Relaxed point defects in SbAl2Te2Li4I3 (P-4m2)

Each is one defect in a periodic cell, named by the atoms that it adds and removes. Nearby atoms may have rearranged, and its site needn't be the most stable one. Unless it was free, the lattice is the bulk crystal's, which may come from another functional.

One I vacancy (Al20I29Li40Sb10Te20, charge +1), relaxed in r2SCAN+rVV10:
119
Lattice="13.0209 4.3403 0 4.3403 -13.0209 0 4.3403 -4.3403 -19.4137" pbc="T T T"
Sb 17.361 -13.026 -19.396
Sb 13.02 -8.683 -19.395
Sb 8.681 -4.338 -19.4
Al 8.682 -15.186 -17.903
Al 13.037 -15.174 -17.88
Al 8.684 -10.853 -17.866
Al 13.02 -10.85 -17.854
Al 17.341 -10.838 -17.886
Al 8.7 -6.527 -17.888
Al 13.019 -6.514 -17.857
Al 17.358 -6.51 -17.867
Al 13.003 -2.189 -17.878
Al 17.361 -2.176 -17.901
Te 19.539 -10.796 -16.354
Te 6.505 -6.568 -16.352
Te 10.841 -15.13 -16.348
Te 6.51 -10.852 -16.328
Te 15.197 -10.852 -16.316
Te 10.847 -10.835 -16.318
Te 10.841 -6.512 -16.319
Te 15.194 -6.525 -16.321
Te 10.85 -2.172 -16.313
Te 15.199 -2.233 -16.348
Li 6.902 -4.341 -14.974
Li 14.805 -0.001 -14.976
Li 10.89 -12.988 -14.667
Li 15.219 -13.02 -14.651
Li 6.548 -8.708 -14.672
Li 10.861 -8.675 -14.66
Li 15.18 -8.686 -14.661
Li 19.493 -8.657 -14.671
Li 15.151 -4.375 -14.666
Li 10.823 -4.344 -14.653
I 8.682 -13.082 -13.048
I 13.042 -13.015 -13.014
I 8.683 -8.693 -13.014
I 13.021 -8.68 -13.009
I 17.357 -8.673 -13.013
I 12.999 -4.356 -13.013
I 17.362 -4.284 -13.046
I 13.081 0.001 -12.952
I 8.627 -4.341 -12.95
Li 8.673 -10.859 -11.384
Li 13.012 -10.843 -11.359
Li 13.026 -6.522 -11.354
Li 17.364 -6.507 -11.385
Li 12.981 -2.22 -11.35
Li 17.322 -10.809 -11.337
Li 8.719 -6.557 -11.337
Li 8.716 -2.123 -11.347
Li 8.683 -14.682 -10.937
Li 4.328 -7.028 -10.937
I 6.508 -10.854 -9.716
I 10.829 -10.881 -9.721
I 15.167 -10.851 -9.697
I 10.871 -6.514 -9.691
I 15.211 -6.487 -9.719
I 10.85 -2.169 -9.682
I 6.564 -6.492 -9.645
I 6.574 -2.185 -9.639
I 15.12 -2.164 -9.637
I 15.13 2.145 -9.635
Li 6.474 -12.997 -7.989
Li 10.876 -12.986 -7.994
Li 6.546 -8.707 -7.992
Li 10.857 -8.699 -8.05
Li 15.187 -8.669 -8.049
Li 10.857 -4.35 -8.025
Li 15.159 -4.381 -7.991
Li 10.84 0.011 -8.026
Li 6.52 -4.334 -7.948
Li 15.17 -0.015 -7.945
I 8.677 -13.029 -6.392
I 4.342 -8.674 -6.397
I 8.713 -8.683 -6.37
I 13.022 -8.686 -6.401
I 17.332 -8.684 -6.367
I 13.007 -4.351 -6.361
I 4.332 -4.343 -6.366
I 8.702 -4.341 -6.361
I 8.688 0.012 -6.365
I 12.992 -0.007 -6.357
Li 8.685 -10.856 -4.731
Li 4.337 -10.847 -4.732
Li 13.02 -10.836 -4.734
Li 4.344 -6.519 -4.728
Li 8.693 -6.515 -4.729
Li 13.018 -6.529 -4.736
Li 4.338 -2.166 -4.726
Li 8.676 -2.162 -4.732
Li 13.011 -2.182 -4.725
Li 13.014 2.17 -4.723
Te 10.854 -10.851 -3.073
Te 6.512 -10.85 -3.077
Te 6.521 -6.509 -3.088
Te 10.856 -6.508 -3.073
Te 15.187 -6.513 -3.077
Te 2.168 -2.171 -3.077
Te 6.508 -2.176 -3.078
Te 10.838 -2.174 -3.082
Te 15.19 -2.172 -3.09
Te 10.844 2.168 -3.073
Al 6.515 -8.674 -1.544
Al 10.86 -8.677 -1.537
Al 15.18 -8.682 -1.539
Al 2.17 -4.347 -1.547
Al 6.522 -4.346 -1.539
Al 10.838 -4.337 -1.534
Al 15.189 -4.337 -1.545
Al 2.18 0 -1.54
Al 6.504 -0.005 -1.54
Al 10.846 -0.007 -1.542
Sb 4.342 -8.67 -0.009
Sb 8.686 -8.668 0.001
Sb 17.361 -8.681 -0.009
Sb 4.342 -4.354 -0.009
Sb 13.017 -4.33 -0.006
Sb 8.674 -0.014 0.001
Sb 13.02 -0.01 -0.007
